Relaxed structures from a DFT study of these cases:
- a 2-atom Pd cluster on monolayer h-BN
- a single Pd adatom on monolayer h-BN
- a 3-atom Pd cluster on monolayer h-BN
- a 4-atom Pd cluster on monolayer h-BN
- a 5-atom Pd cluster on monolayer h-BN
- a 6-atom Pd cluster on monolayer h-BN

They can include metastable forms and reference structures, such as a clean host or a free molecule. Learned potentials proposed many of the starting structures, and made any amorphous part.

A slab (B25N25Pd), relaxed in r2SCAN+rVV10:
51
Lattice="12.4975 0 0 6.2488 10.8232 0 0 0 18.5" pbc="T T F"
B 0.001 0 1.982
B 2.498 0 1.98
B 4.995 0.002 1.991
B 10.002 0.002 1.995
N 1.25 0.722 1.977
N 3.747 0.723 1.976
N 6.242 0.728 1.996
N 8.755 0.728 1.998
N 11.251 0.723 1.979
B 1.25 2.165 1.978
B 3.748 2.166 1.978
B 6.247 2.168 1.987
B 8.75 2.168 1.989
B 11.249 2.166 1.98
N 2.499 2.886 1.981
N 4.998 2.888 1.981
N 7.499 2.887 1.991
N 10 2.888 1.983
N 12.498 2.886 1.982
B 2.5 4.328 1.992
B 4.999 4.329 1.992
B 7.499 4.33 1.995
B 9.998 4.329 1.992
B 12.497 4.328 1.993
N 3.75 5.049 1.999
N 11.247 5.049 1.999
N 13.747 5.048 1.999
N 6.249 5.051 1.999
N 8.748 5.051 1.999
B 3.751 6.491 2.013
B 6.249 6.494 2.005
B 8.748 6.494 2.005
B 11.246 6.491 2.012
B 13.747 6.489 2.018
N 5 7.215 2.014
N 7.498 7.215 2.004
N 9.997 7.215 2.012
N 12.495 7.207 2.025
N 14.999 7.207 2.026
B 5.003 8.659 2.006
B 7.499 8.658 1.995
B 9.994 8.659 2.003
N 6.251 9.381 1.992
N 8.746 9.381 1.99
N 11.239 9.383 2.007
N 13.747 9.379 2.004
N 16.255 9.383 2.011
B 7.498 0.016 2.054
B 12.483 8.651 2.068
B 15.011 8.651 2.07
Pd 13.746 9.41 4.124

A slab (B25N25Pd), relaxed in r2SCAN+rVV10:
51
Lattice="12.4975 0 0 6.2488 10.8232 0 0 0 18.5" pbc="T T F"
B 0.001 0.001 1.98
B 2.5 0 1.973
B 4.998 0.001 1.981
B 7.497 0.003 2.003
B 10 0.003 2.003
N 1.25 0.721 1.975
N 3.749 0.721 1.975
N 6.247 0.723 1.988
N 8.748 0.723 2.006
N 11.249 0.723 1.988
B 1.249 2.163 1.981
B 3.75 2.163 1.981
B 6.249 2.165 1.99
B 8.748 2.165 1.998
B 11.248 2.165 1.989
N 2.499 2.883 1.983
N 5 2.884 1.988
N 7.499 2.886 1.996
N 9.998 2.886 1.996
N 12.497 2.884 1.988
B 2.5 4.325 2.005
B 5 4.326 2.003
B 7.499 4.329 1.998
B 9.998 4.329 1.998
B 12.496 4.326 2.002
N 3.751 5.043 2.018
N 13.745 5.043 2.017
N 6.25 5.05 2.005
N 8.748 5.051 1.996
N 11.247 5.05 2.005
B 6.252 6.494 2.003
B 8.748 6.494 1.989
B 11.244 6.494 2.002
N 5.007 7.218 2.017
N 7.5 7.216 1.988
N 9.996 7.216 1.988
N 12.489 7.218 2.017
N 14.997 7.215 2.018
B 5.003 8.661 2.005
B 7.5 8.659 1.98
B 9.997 8.659 1.981
B 12.494 8.661 2.005
N 6.251 9.381 1.983
N 8.748 9.381 1.975
N 11.245 9.382 1.983
N 13.741 9.386 2.018
N 16.253 9.386 2.017
B 3.763 6.486 2.074
B 13.733 6.486 2.073
B 14.997 8.675 2.074
Pd 15 7.219 4.139

A slab (B25N25Pd), relaxed in PBEsol:
51
Lattice="12.5185 0 0 6.2592 10.8413 0 0 0 18.5311" pbc="T T F"
B 0.001 0.001 1.977
B 2.504 0 1.967
B 5.006 0.001 1.977
B 7.509 0.003 2.008
B 10.017 0.003 2.008
N 1.252 0.723 1.969
N 3.755 0.723 1.969
N 6.258 0.725 1.986
N 8.763 0.724 2.008
N 11.268 0.725 1.986
B 1.251 2.167 1.977
B 3.756 2.167 1.977
B 6.259 2.168 1.986
B 8.763 2.168 1.997
B 11.267 2.168 1.986
N 2.504 2.888 1.982
N 5.008 2.889 1.986
N 7.511 2.891 1.994
N 10.015 2.891 1.994
N 12.518 2.889 1.986
B 2.504 4.331 2.015
B 5.009 4.333 2.008
B 7.511 4.336 1.997
B 10.014 4.336 1.996
B 12.517 4.333 2.008
N 3.758 5.049 2.033
N 13.768 5.049 2.032
N 6.26 5.059 2.008
N 8.763 5.059 1.994
N 11.265 5.059 2.008
B 6.263 6.505 2.008
B 8.763 6.505 1.986
B 11.262 6.505 2.008
N 5.017 7.231 2.032
N 7.513 7.228 1.986
N 10.012 7.228 1.986
N 12.508 7.231 2.032
N 15.022 7.227 2.028
B 5.012 8.676 2.015
B 7.513 8.674 1.977
B 10.013 8.674 1.977
B 12.514 8.676 2.015
N 6.262 9.398 1.982
N 8.763 9.396 1.969
N 11.264 9.398 1.982
N 13.763 9.403 2.033
N 16.282 9.403 2.032
B 3.772 6.495 2.102
B 13.754 6.495 2.101
B 15.022 8.692 2.103
Pd 15.024 7.23 4.096

A slab (B25N25Pd), relaxed in rev-vdW-DF2:
51
Lattice="12.5465 0 0 6.2732 10.8656 0 0 0 18.5725" pbc="T T F"
B 0.001 0.001 1.987
B 2.509 0 1.979
B 5.018 0.001 1.987
B 7.526 0.003 2.01
B 10.039 0.003 2.01
N 1.255 0.724 1.981
N 3.763 0.724 1.981
N 6.271 0.726 1.995
N 8.783 0.725 2.012
N 11.293 0.726 1.994
B 1.254 2.172 1.987
B 3.764 2.172 1.987
B 6.273 2.173 1.996
B 8.783 2.173 2.005
B 11.292 2.173 1.996
N 2.509 2.895 1.989
N 5.019 2.896 1.995
N 7.528 2.897 2.003
N 10.037 2.897 2.003
N 12.546 2.896 1.994
B 2.509 4.342 2.011
B 5.02 4.343 2.01
B 7.528 4.346 2.005
B 10.037 4.346 2.005
B 12.545 4.343 2.009
N 3.766 5.062 2.026
N 6.274 5.07 2.012
N 8.783 5.07 2.003
N 11.291 5.07 2.012
N 13.799 5.062 2.026
B 6.277 6.52 2.01
B 8.783 6.519 1.996
B 11.288 6.52 2.009
N 5.027 7.246 2.026
N 7.53 7.244 1.994
N 10.035 7.244 1.994
N 12.538 7.246 2.026
N 15.056 7.244 2.046
B 5.023 8.695 2.011
B 7.529 8.693 1.987
B 10.036 8.693 1.987
B 12.543 8.695 2.011
N 6.276 9.418 1.989
N 8.783 9.417 1.981
N 11.289 9.418 1.989
N 13.795 9.423 2.027
N 16.317 9.423 2.026
B 3.779 6.51 2.091
B 13.786 6.511 2.091
B 15.056 8.71 2.091
Pd 15.059 7.247 4.166

A slab (B25N25Pd2, net moment 2 μB), relaxed in r2SCAN+rVV10:
52
Lattice="12.4975 0 0 6.2488 10.8232 0 0 0 18.5" pbc="T T F"
B -0.001 0 1.997
B 7.499 0 2.007
B 9.998 0.001 2.007
N 1.249 0.72 1.988
N 3.749 0.719 1.982
N 6.25 0.72 1.999
N 8.748 0.722 2.007
N 11.247 0.722 2.002
B 3.748 2.159 1.984
B 6.252 2.161 1.999
B 8.749 2.165 2.005
B 11.247 2.164 2.002
B 13.744 2.162 1.988
N 2.497 2.882 1.975
N 5 2.88 1.985
N 7.499 2.886 2.001
N 9.998 2.886 2.003
N 12.496 2.886 1.998
B 5.012 4.326 2.033
B 7.503 4.329 1.997
B 9.998 4.329 2.002
B 12.494 4.328 2.004
B 14.985 4.325 2.011
N 3.746 5.054 2
N 6.256 5.054 1.989
N 8.75 5.051 1.996
N 11.247 5.051 2.003
N 13.743 5.052 2.005
B 6.253 6.496 1.994
B 8.749 6.494 1.996
B 11.247 6.494 2.004
B 13.745 6.495 2.01
B 16.246 6.508 2.013
N 5 7.218 2
N 7.5 7.217 1.992
N 9.999 7.216 1.999
N 12.497 7.216 2.008
N 14.995 7.218 2.011
B 5 8.661 2.004
B 7.499 8.659 1.994
B 9.998 8.658 1.998
B 12.497 8.659 2.007
B 14.996 8.662 2.012
N 6.249 9.38 1.997
N 8.748 9.38 1.992
N 11.248 9.38 2
N 13.747 9.38 2.009
N 16.247 9.381 2.009
B 8.747 10.822 1.988
B 11.248 10.822 1.995
Pd 4.032 4.462 4.215
Pd 4.459 3.606 6.461

A slab (B25N25Pd2, net moment 2 μB), relaxed in r2SCAN+rVV10:
52
Lattice="12.4975 0 0 6.2488 10.8232 0 0 0 18.5" pbc="T T F"
B 0 0 2.005
B 9.999 0 2.006
N 1.249 0.721 2
N 3.748 0.713 1.987
N 6.25 0.719 1.999
N 8.749 0.722 2.008
N 11.248 0.722 2.007
B 3.74 2.155 2.038
B 6.261 2.158 2.015
B 8.751 2.164 2.011
B 11.247 2.164 2.006
B 13.742 2.163 1.999
N 2.493 2.889 1.988
N 5.004 2.888 2.005
N 7.502 2.887 2.012
N 9.998 2.886 2.009
N 12.496 2.887 1.999
B 5.001 4.343 2.011
B 7.501 4.331 2.011
B 9.999 4.329 2.007
B 12.496 4.329 1.996
B 14.992 4.333 1.986
N 3.747 5.055 1.979
N 6.252 5.054 2.006
N 8.749 5.051 2.008
N 11.248 5.051 2
N 13.746 5.052 1.984
B 6.25 6.497 2.004
B 8.749 6.494 2.004
B 11.248 6.494 1.997
B 13.747 6.495 1.988
B 16.246 6.498 1.989
N 4.999 7.217 1.998
N 7.499 7.216 2.002
N 9.998 7.215 1.998
N 12.497 7.215 1.992
N 14.996 7.217 1.988
B 4.999 8.66 2.002
B 7.498 8.658 2.001
B 9.998 8.657 1.994
B 12.498 8.658 1.993
B 14.997 8.659 1.996
N 6.249 9.38 2.002
N 8.748 9.378 1.994
N 11.248 9.378 1.99
N 13.748 9.38 1.995
N 16.247 9.381 2.001
B 8.746 10.819 1.995
B 11.247 10.819 1.993
B 13.749 10.821 2.002
Pd 4.339 2.85 4.221
Pd 3.369 2.778 6.46

A slab (B25N25Pd2), relaxed in r2SCAN+rVV10:
52
Lattice="12.4975 0 0 6.2488 10.8232 0 0 0 18.5" pbc="T T F"
B 7.499 -0.001 1.948
N 13.746 5.051 1.947
B 13.748 6.494 1.937
N 12.499 7.216 1.933
N 14.994 7.217 1.947
B 12.499 8.659 1.936
N 13.747 9.381 1.936
B 2.501 0.005 2.005
B 5 0 1.956
B 9.998 0 1.975
B 12.495 0.003 2.023
N 1.25 0.723 2.01
N 3.75 0.722 1.969
N 6.249 0.719 1.952
N 8.748 0.72 1.96
N 11.246 0.724 1.988
B 1.249 2.166 1.982
B 3.747 2.162 1.971
B 6.249 2.16 1.976
B 8.75 2.161 1.979
B 11.248 2.165 1.976
N 2.499 2.886 1.971
N 4.997 2.878 1.98
N 7.5 2.878 1.998
N 9.999 2.885 1.978
N 12.498 2.887 1.972
B 4.986 4.317 2.024
B 10.001 4.327 1.99
B 12.498 4.329 1.959
B 14.995 4.33 1.964
N 6.246 5.032 2.042
N 8.755 5.047 2.036
N 3.744 5.052 1.984
N 11.25 5.051 1.968
B 11.253 6.494 1.96
B 16.243 6.498 1.995
N 10.007 7.218 1.999
B 10.004 8.662 1.997
B 14.996 8.66 1.952
B 17.491 8.661 2.042
N 8.756 9.388 2.042
N 11.25 9.381 1.952
N 16.244 9.383 1.98
B 7.508 4.317 2.058
B 8.768 6.486 2.115
N 4.986 7.224 2.062
N 6.242 9.388 2.076
B 6.227 6.489 2.24
N 7.508 7.22 2.198
B 7.498 8.681 2.162
Pd 6.277 5.487 4.204
Pd 7.878 7.635 4.296

A slab (B25N25Pd2), relaxed in r2SCAN+rVV10:
52
Lattice="12.4975 0 0 6.2488 10.8232 0 0 0 18.5" pbc="T T F"
N 6.25 0.723 1.95
B 6.249 2.165 1.945
B 8.747 2.166 1.938
N 7.498 2.885 1.934
N 9.996 2.887 1.936
B 7.498 4.328 1.947
B 9.998 4.329 1.937
N 8.748 5.047 1.941
N 11.248 5.049 1.948
B 5.003 0.002 1.975
B 7.498 0 1.956
B 9.993 0.003 2.002
N 1.25 0.729 2.043
N 3.756 0.727 1.995
N 8.746 0.723 1.955
N 11.241 0.728 2.01
B 3.751 2.168 1.976
B 11.245 2.169 1.968
B 13.747 2.168 1.996
N 2.5 2.887 1.977
N 5 2.887 1.956
N 12.496 2.888 1.975
B 2.499 4.329 1.975
B 4.999 4.329 1.969
B 12.497 4.33 1.962
N 3.748 5.049 1.984
N 6.248 5.047 1.973
N 13.747 5.051 1.973
B 3.748 6.49 2.021
B 6.249 6.488 2.036
B 8.747 6.488 1.988
B 11.248 6.492 1.962
B 13.747 6.493 1.982
N 10 7.209 1.98
N 12.498 7.215 1.972
N 14.996 7.215 2.01
B 10.015 8.653 2.026
B 12.5 8.658 1.971
B 14.992 8.657 2.004
N 8.765 9.387 2.042
N 11.256 9.382 1.98
N 13.747 9.381 1.969
N 16.237 9.383 2.043
B 2.505 0.016 2.059
B 12.494 0.02 2.128
N 4.996 7.207 2.074
N 7.497 7.199 2.053
B 7.514 8.64 2.24
B 17.477 8.647 2.16
N 6.241 9.384 2.204
Pd 8.399 9.153 4.202
Pd 5.746 9.553 4.306

A slab (B25N25Pd2, net moment 2 μB), relaxed in r2SCAN+rVV10:
52
Lattice="12.4975 0 0 6.2488 10.8232 0 0 0 18.5" pbc="T T F"
B 0.001 0 2.004
B 2.498 0 1.997
B 4.995 0.003 1.99
B 7.5 0.014 2.003
B 10.001 0.001 2.003
N 1.249 0.722 1.999
N 3.748 0.723 1.988
N 6.247 0.725 1.987
N 8.751 0.725 2
N 11.248 0.722 2.004
B 1.25 2.164 1.997
B 3.749 2.166 1.992
B 6.248 2.168 1.996
B 8.749 2.168 2.005
B 11.248 2.165 2.004
N 2.499 2.886 1.992
N 4.999 2.887 1.994
N 7.499 2.887 2.004
N 9.999 2.887 2.006
N 12.498 2.886 1.999
B 2.5 4.328 1.991
B 5 4.329 1.999
B 7.499 4.33 2.008
B 9.998 4.329 2.007
B 12.497 4.328 1.997
N 3.75 5.05 1.993
N 11.247 5.049 2.002
N 13.748 5.049 1.988
N 6.249 5.051 2.005
N 8.748 5.051 2.01
B 3.752 6.492 1.995
B 6.25 6.494 2.008
B 8.748 6.494 2.011
B 11.245 6.49 2.003
B 13.748 6.489 1.989
N 5 7.215 2.003
N 7.498 7.215 2.01
N 9.998 7.215 2.008
N 12.496 7.208 1.991
N 14.999 7.212 1.985
B 5.003 8.658 2.005
B 7.498 8.658 2.007
B 9.994 8.658 2.003
B 12.487 8.653 2.033
B 15.01 8.653 2.004
N 6.249 9.38 2.006
N 8.746 9.38 2.002
N 11.24 9.383 1.991
N 13.752 9.383 1.984
N 16.251 9.381 2
Pd 13.333 9.129 4.22
Pd 12.705 8.753 6.548

A slab (B25N25Pd2, net moment 2 μB), relaxed in r2SCAN+rVV10:
52
Lattice="12.4975 0 0 6.2488 10.8232 0 0 0 18.5" pbc="T T F"
B 2.5 0 2.013
B 4.999 0 2.013
N 1.251 0.721 2.008
N 3.749 0.722 2.015
N 6.248 0.721 2.007
N 8.746 0.716 1.978
N 11.25 0.716 1.98
B 1.253 2.164 2.006
B 3.749 2.164 2.012
B 6.245 2.164 2.006
B 8.736 2.16 2.009
B 11.259 2.161 2.011
N 2.501 2.886 2.008
N 4.998 2.886 2.008
N 7.493 2.888 1.995
N 9.998 2.89 1.968
N 12.503 2.888 1.995
B 2.5 4.329 2.004
B 4.998 4.329 2.005
B 7.496 4.331 1.996
B 9.998 4.344 1.995
B 12.501 4.331 1.995
N 3.749 5.051 2.003
N 6.248 5.051 1.999
N 8.746 5.053 1.992
N 11.25 5.053 1.991
N 13.748 5.052 1.998
B 3.749 6.494 2
B 6.248 6.494 2.001
B 8.748 6.497 2.001
B 11.249 6.497 2.001
B 13.748 6.494 2
N 4.999 7.215 1.998
N 7.498 7.216 2.003
N 9.998 7.216 2.005
N 12.498 7.216 2.002
N 14.997 7.215 1.997
B 5 8.657 1.994
B 7.499 8.659 2.006
B 9.998 8.659 2.011
B 12.497 8.659 2.005
B 14.996 8.657 1.993
N 6.25 9.378 1.999
N 8.749 9.38 2.011
N 11.248 9.38 2.011
N 13.746 9.378 1.998
N 16.247 9.378 1.983
B 6.252 10.82 1.998
B 13.744 10.82 1.997
B 16.247 10.817 1.981
Pd 10.011 2.373 4.193
Pd 10.032 1.623 6.516

A slab (B25N25Pd2), relaxed in PBEsol:
52
Lattice="12.5185 0 0 6.2592 10.8413 0 0 0 18.5311" pbc="T T F"
B 7.512 -0.001 1.944
N 13.769 5.06 1.938
B 13.771 6.505 1.925
N 12.521 7.229 1.922
N 15.019 7.23 1.935
B 12.521 8.674 1.927
B 15.022 8.675 1.942
N 11.27 9.397 1.948
N 13.77 9.396 1.926
B 2.506 0.006 2.016
B 5.008 0 1.955
B 10.014 0.001 1.974
B 12.516 0.004 2.033
N 1.252 0.725 2.018
N 3.757 0.723 1.974
N 6.26 0.72 1.951
N 8.763 0.721 1.96
N 11.265 0.725 1.991
B 1.251 2.169 1.982
B 3.753 2.166 1.974
B 6.26 2.163 1.984
B 8.765 2.164 1.987
B 11.267 2.169 1.978
N 2.503 2.891 1.971
N 5.005 2.881 1.988
N 7.513 2.881 2.017
N 10.016 2.889 1.983
N 12.519 2.891 1.97
B 4.991 4.323 2.033
B 10.02 4.334 1.999
B 12.519 4.337 1.954
B 15.019 4.337 1.959
N 6.254 5.04 2.034
N 3.748 5.061 1.982
N 11.27 5.059 1.968
B 11.273 6.505 1.96
B 16.269 6.509 1.989
N 10.027 7.231 2.01
B 10.022 8.677 2.006
B 17.52 8.677 2.047
N 16.271 9.399 1.976
B 7.522 4.323 2.086
N 8.773 5.054 2.056
B 8.787 6.496 2.145
N 4.992 7.237 2.065
N 6.252 9.405 2.094
N 8.772 9.405 2.062
B 6.233 6.5 2.245
N 7.518 7.231 2.2
B 7.511 8.699 2.187
Pd 6.341 5.434 4.149
Pd 7.911 7.59 4.244

A slab (B25N25Pd2), relaxed in rev-vdW-DF2:
52
Lattice="12.5465 0 0 6.2732 10.8656 0 0 0 18.5725" pbc="T T F"
B 7.529 -0.001 1.949
N 13.8 5.071 1.946
B 13.802 6.52 1.935
N 12.548 7.245 1.931
N 15.054 7.245 1.947
B 12.548 8.693 1.935
N 13.801 9.417 1.936
B 2.511 0.005 2.008
B 5.019 0.001 1.956
B 10.037 0.001 1.977
B 12.544 0.003 2.029
N 1.254 0.726 2.014
N 3.765 0.724 1.97
N 6.274 0.722 1.954
N 8.783 0.723 1.963
N 11.291 0.727 1.991
B 1.254 2.174 1.984
B 3.762 2.171 1.973
B 6.273 2.169 1.982
B 8.784 2.17 1.984
B 11.292 2.174 1.979
N 2.508 2.897 1.973
N 5.016 2.889 1.988
N 7.53 2.89 2.009
N 10.038 2.897 1.982
N 12.546 2.898 1.973
B 5.003 4.333 2.044
B 10.041 4.345 1.997
B 12.547 4.346 1.959
B 15.054 4.347 1.964
N 3.758 5.072 1.99
N 11.293 5.071 1.97
B 11.297 6.519 1.961
B 16.307 6.524 2.001
N 10.046 7.246 2.005
B 10.043 8.696 2.001
B 15.056 8.694 1.953
N 11.294 9.418 1.951
N 16.308 9.419 1.984
B 7.539 4.333 2.084
N 6.269 5.051 2.091
N 8.789 5.067 2.053
B 8.804 6.511 2.139
N 5.006 7.252 2.079
B 17.56 8.695 2.053
N 6.267 9.425 2.089
N 8.79 9.425 2.051
N 7.538 7.248 2.245
B 7.528 8.718 2.185
B 6.249 6.515 2.278
Pd 6.292 5.502 4.254
Pd 7.909 7.668 4.332

A slab (B25N25Pd2, net moment 2 μB), relaxed in PBEsol:
52
Lattice="12.5185 0 0 6.2592 10.8413 0 0 0 18.5311" pbc="T T F"
B 0 0 2.001
B 2.502 0 1.997
B 5.003 0.003 2.001
B 7.512 0.015 2.017
B 10.018 0.002 2.005
N 1.251 0.723 1.995
N 3.753 0.724 1.988
N 6.256 0.728 1.995
N 8.766 0.727 2.006
N 11.267 0.723 2
B 1.252 2.168 1.991
B 3.755 2.17 1.987
B 6.258 2.172 1.997
B 8.764 2.172 2.006
B 11.267 2.169 2
N 2.503 2.891 1.986
N 5.006 2.892 1.991
N 7.511 2.892 2.003
N 10.016 2.892 2.004
N 12.518 2.89 1.995
B 2.505 4.335 1.988
B 5.008 4.337 1.995
B 7.511 4.337 2.006
B 10.014 4.337 2.008
B 12.518 4.335 1.997
N 3.756 5.058 1.991
N 6.26 5.059 2.002
N 8.763 5.059 2.01
N 11.266 5.057 2.007
N 13.771 5.057 1.989
B 3.759 6.502 1.998
B 6.26 6.504 2.006
B 8.763 6.505 2.015
B 11.264 6.501 2.019
B 13.771 6.499 2.001
N 5.009 7.227 2.004
N 7.511 7.227 2.01
N 10.014 7.227 2.02
N 12.517 7.218 2.018
N 15.025 7.222 1.996
B 5.011 8.672 2.007
B 7.511 8.673 2.008
B 10.01 8.673 2.018
B 15.036 8.666 2.017
N 6.26 9.396 2.004
N 8.761 9.396 2.007
N 11.258 9.4 2.018
N 13.775 9.399 1.975
N 16.279 9.397 2.007
B 12.508 8.667 2.063
Pd 13.44 9.191 4.15
Pd 13.017 8.934 6.533

A slab (B25N25Pd2), relaxed in rev-vdW-DF2:
52
Lattice="12.5465 0 0 6.2732 10.8656 0 0 0 18.5725" pbc="T T F"
B 0.001 0 1.999
B 2.508 0 1.992
B 5.016 0.002 2.004
B 10.041 0.002 2.017
N 1.255 0.725 1.992
N 3.763 0.725 1.991
N 6.269 0.729 2.017
N 8.787 0.729 2.025
N 11.293 0.725 2.001
B 1.255 2.173 1.99
B 3.764 2.174 1.993
B 6.272 2.177 2.012
B 8.784 2.177 2.015
B 11.292 2.174 1.998
N 2.509 2.897 1.99
N 5.018 2.899 2
N 7.528 2.899 2.016
N 10.038 2.899 2.003
N 12.547 2.897 1.991
B 2.51 4.346 1.993
B 5.019 4.346 2.003
B 7.528 4.347 2.011
B 10.037 4.346 2
B 12.546 4.345 1.991
N 3.765 5.069 1.999
N 6.273 5.071 2.009
N 8.783 5.071 2.005
N 11.291 5.069 1.993
N 13.801 5.069 1.989
B 3.766 6.516 2.011
B 6.274 6.519 2.011
B 8.782 6.519 2.004
B 11.289 6.516 1.997
B 13.801 6.516 2.002
N 5.019 7.243 2.017
N 7.528 7.243 2.006
N 10.037 7.243 2
N 12.544 7.238 2.002
N 15.058 7.237 2.016
B 5.022 8.692 2.016
B 7.528 8.692 2.001
B 10.033 8.692 1.998
B 12.53 8.683 2.048
N 6.275 9.417 2.004
N 8.781 9.417 1.994
N 11.286 9.418 2.003
N 16.317 9.418 2.026
B 7.528 0.018 2.072
B 15.072 8.683 2.073
N 13.8 9.416 2.051
Pd 13.811 9.428 4.22
Pd 14.207 9.629 6.659

A slab (B25N25Pd3, net moment 2 μB), relaxed in r2SCAN+rVV10:
53
Lattice="12.4975 0 0 6.2488 10.8232 0 0 0 18.5" pbc="T T F"
B 0 0 1.986
B 2.495 0 1.998
N 1.248 0.722 1.985
N 3.743 0.723 2.002
N 6.243 0.713 2.037
N 8.755 0.718 1.989
N 11.25 0.721 1.983
B 1.25 2.164 1.979
B 3.744 2.167 1.993
B 11.253 2.164 1.987
N 2.498 2.887 1.976
N 4.992 2.89 1.998
N 7.503 2.895 2.036
N 10.006 2.889 2
N 12.5 2.887 1.978
B 2.499 4.33 1.976
B 4.995 4.333 1.993
B 7.498 4.349 2.036
B 10.003 4.331 2.003
B 12.499 4.329 1.981
N 3.748 5.052 1.976
N 6.245 5.056 2.001
N 8.753 5.056 2.016
N 11.25 5.052 1.989
N 13.748 5.051 1.976
B 3.749 6.494 1.979
B 6.247 6.498 1.998
B 8.749 6.498 2.01
B 11.248 6.494 1.995
B 13.748 6.493 1.981
N 4.998 7.217 1.985
N 7.498 7.216 2.005
N 9.998 7.215 2.004
N 12.498 7.213 1.989
N 14.998 7.213 1.978
B 4.999 8.659 1.986
B 7.497 8.659 2
B 9.995 8.656 2.01
B 12.499 8.653 2.003
B 15 8.655 1.988
N 6.249 9.38 1.989
N 8.747 9.38 2.005
N 11.246 9.374 2.017
N 13.749 9.372 2
N 16.248 9.378 1.983
B 11.23 10.814 2.037
B 16.251 10.821 1.985
B 6.234 2.173 2.096
B 8.765 2.158 2.052
B 13.761 10.812 2.052
Pd 6.336 0.658 4.261
Pd 7.595 2.844 4.26
Pd 7.069 1.692 6.471

A slab (B25N25Pd3, net moment 2 μB), relaxed in r2SCAN+rVV10:
53
Lattice="12.4975 0 0 6.2488 10.8232 0 0 0 18.5" pbc="T T F"
N 11.254 5.04 1.795
N 9.992 7.226 1.794
B 2.499 0.001 1.944
N 1.25 0.721 1.949
B 1.251 2.164 1.944
N 12.499 2.882 1.912
B 12.499 4.324 1.884
B 9.995 8.662 1.884
N 8.746 9.383 1.912
B 0 0 1.968
B 4.998 0.003 1.993
B 9.998 -0.001 2.033
N 3.75 0.723 1.969
N 6.248 0.723 2.047
N 11.247 0.718 1.981
B 3.75 2.165 1.997
B 8.752 2.163 2.041
B 11.25 2.16 1.95
N 2.502 2.886 1.969
N 5.001 2.887 2.047
N 10 2.879 1.973
B 2.501 4.327 1.993
B 10.017 4.32 1.969
N 3.75 5.05 2.047
N 13.75 5.048 1.957
B 6.249 6.498 2.041
B 8.749 6.515 1.969
B 11.23 6.484 1.95
N 7.493 7.221 1.973
B 4.998 8.659 2.033
B 7.496 8.663 1.95
N 6.246 9.381 1.981
N 11.247 9.384 1.957
B 7.498 0.003 2.066
N 8.748 0.721 2.052
B 6.249 2.165 2.062
N 7.501 2.887 2.079
B 4.999 4.329 2.062
B 7.492 4.326 2.09
N 6.25 5.052 2.079
N 8.755 5.055 2.068
B 3.751 6.492 2.066
B 13.756 6.483 2.058
N 4.998 7.215 2.052
N 12.494 7.213 2.088
N 14.997 7.214 2.086
B 12.492 8.671 2.058
B 14.996 8.658 2.087
N 13.745 9.381 2.086
N 16.244 9.379 2.059
Pd 9.459 5.463 4.206
Pd 11.706 6.759 4.218
Pd 10.58 6.113 6.355

A slab (B25N25Pd3, net moment 2 μB), relaxed in r2SCAN+rVV10:
53
Lattice="12.4975 0 0 6.2488 10.8232 0 0 0 18.5" pbc="T T F"
N 12.498 7.215 1.94
B 0 0 1.977
B 2.497 0.002 1.984
B 4.995 0.007 2.003
B 7.502 0.007 2.003
B 10 0.002 1.983
N 1.249 0.721 1.977
N 3.747 0.724 1.987
N 6.249 0.725 2
N 8.751 0.724 1.987
N 11.249 0.721 1.977
B 1.251 2.162 1.983
B 3.75 2.165 1.988
B 6.249 2.166 1.995
B 8.748 2.165 1.987
B 11.247 2.162 1.982
N 2.501 2.882 1.987
N 4.999 2.886 1.993
N 7.498 2.886 1.992
N 9.997 2.882 1.986
N 12.498 2.879 1.985
B 2.504 4.323 2.002
B 5 4.329 1.995
B 7.497 4.329 1.995
B 9.994 4.323 2.002
B 12.497 4.318 2.013
N 3.752 5.049 2
N 8.746 5.049 2
N 11.245 5.036 2.02
N 13.75 5.036 2.022
N 6.249 5.051 1.993
B 3.757 6.494 2.002
B 6.249 6.493 1.989
B 8.741 6.494 2.004
N 5.003 7.216 1.987
N 7.495 7.216 1.988
N 9.983 7.22 2.024
N 15.012 7.22 2.021
B 5.002 8.659 1.984
B 7.496 8.659 1.984
B 9.988 8.665 2.015
B 15.007 8.664 2.014
N 6.249 9.381 1.978
N 8.742 9.383 1.988
N 11.236 9.39 2.022
N 13.759 9.39 2.023
N 16.253 9.383 1.987
B 11.246 6.493 2.085
B 13.749 6.493 2.084
B 12.497 8.661 2.086
Pd 11.213 6.491 4.357
Pd 13.766 6.47 4.357
Pd 12.508 8.692 4.357

A slab (B25N25Pd3), relaxed in r2SCAN+rVV10:
53
Lattice="12.4975 0 0 6.2488 10.8232 0 0 0 18.5" pbc="T T F"
N 13.746 9.381 1.912
B 0.003 0 1.977
B 2.497 0.001 1.989
B 4.99 0.007 2.007
B 10.009 0.004 1.995
N 1.25 0.722 1.981
N 3.743 0.725 1.991
N 6.238 0.732 1.998
N 8.76 0.732 2.018
N 11.254 0.725 1.978
B 1.25 2.164 1.986
B 3.747 2.167 1.99
B 6.245 2.17 1.996
B 8.752 2.173 2.006
B 11.25 2.167 1.987
N 2.499 2.886 1.99
N 4.996 2.889 1.993
N 7.498 2.889 2.002
N 10.001 2.889 1.995
N 12.498 2.885 1.988
B 2.5 4.326 1.998
B 5 4.329 1.997
B 7.498 4.331 2.001
B 9.997 4.33 1.998
B 12.496 4.326 1.996
N 3.75 5.047 2
N 11.247 5.047 1.999
N 13.747 5.044 2.001
N 6.249 5.051 2
N 8.748 5.051 2.002
B 3.754 6.487 2.008
B 6.25 6.493 1.997
B 8.747 6.493 2.002
B 11.244 6.487 2.009
B 13.745 6.482 2.021
N 5.002 7.214 1.996
N 7.499 7.215 1.996
N 9.996 7.214 2.008
N 12.494 7.2 2.018
N 15 7.2 2.024
B 5.006 8.659 1.983
B 7.498 8.658 1.989
B 9.99 8.658 2.011
N 6.253 9.381 1.977
N 8.745 9.381 1.995
N 11.233 9.385 2.022
N 16.262 9.385 1.982
B 7.496 0.002 2.06
B 12.496 8.658 2.071
B 14.999 8.66 2.061
Pd 7.665 -0.001 4.342
Pd 15.008 8.511 4.319
Pd 12.461 8.716 4.337
